Relaxed surfaces of CaBe2Ir2 (I4/mmm)

Miller indices refer to the conventional cell with roughly a = 3.9 Å, c = 10.1 Å. A slab's termination, or an adsorbate's site, needn't be the most stable one. Unless it was free, the lattice is the bulk crystal's, which may come from another functional.

A (103) slab (12 Be, 6 Ca and 12 Ir atoms), relaxed in r2SCAN with the first 13 atoms held:
30
Lattice="3.9887 0 0 -1.9943 7.6348 0 0 0 29.543" pbc="T T F"
Be 1.994 7.365 12.122
Ir 1.994 5.093 12.466
Ca 0 2.767 12.741
Ir 1.994 0.44 13.017
Be 0 5.803 13.361
Be 1.994 4.24 14.6
Ir 1.994 1.967 14.943
Ca 1.994 7.276 15.219
Ir 0 4.949 15.495
Be 0 2.677 15.839
Be 1.994 1.114 17.078
Ir 0 6.476 17.421
Ca 1.994 4.15 17.697
Ca 1.994 1.501 7.751
Ir 0 5.474 7.778
Ir 1.994 6.889 8.4
Be 1.994 4.59 8.63
Be 0 3.556 9.165
Ir 0 1.302 9.834
Ir 1.994 3.428 10.51
Ca 0 6.058 10.477
Be 1.994 1.193 10.899
Ir 0 1.578 18.127
Be 1.994 6.936 18.521
Be 0 5.545 19.361
Ir 0 3.278 19.956
Ca 1.994 0.635 20.288
Ir 1.994 5.639 20.48
Be 1.994 3.529 20.907
Be 0 5.091 21.409

A (001) slab (12 Be, 6 Ca and 12 Ir atoms), relaxed in r2SCAN with the first 12 atoms held:
30
Lattice="3.9887 0 0 0 7.9773 0 0 0 29.2481" pbc="T T F"
Ca 1.994 1.994 12.253
Ca 1.994 5.983 12.253
Ir 0 0 13.481
Ir 0 3.989 13.481
Be 1.994 0 14.624
Be 0 1.994 14.624
Be 1.994 3.989 14.624
Be 0 5.983 14.624
Ir 1.994 1.994 15.767
Ir 1.994 5.983 15.767
Ca 0 0 16.995
Ca 0 3.989 16.995
Ca 0 7.66 7.798
Ir 1.994 1.42 9.119
Ir 1.994 5.599 9.169
Be 0 2.3 9.62
Be 1.994 3.526 9.922
Be 0 6.171 10.06
Be 1.994 7.515 10.124
Ir 0 4.103 10.941
Ir 0 0.273 10.964
Ir 1.994 1.88 18.307
Ir 1.994 5.71 18.284
Be 0 6.445 19.124
Be 1.994 7.789 19.188
Be 0 2.457 19.326
Be 1.994 3.683 19.629
Ir 0 0.384 20.079
Ir 0 4.563 20.129
Ca 1.994 6.3 21.45
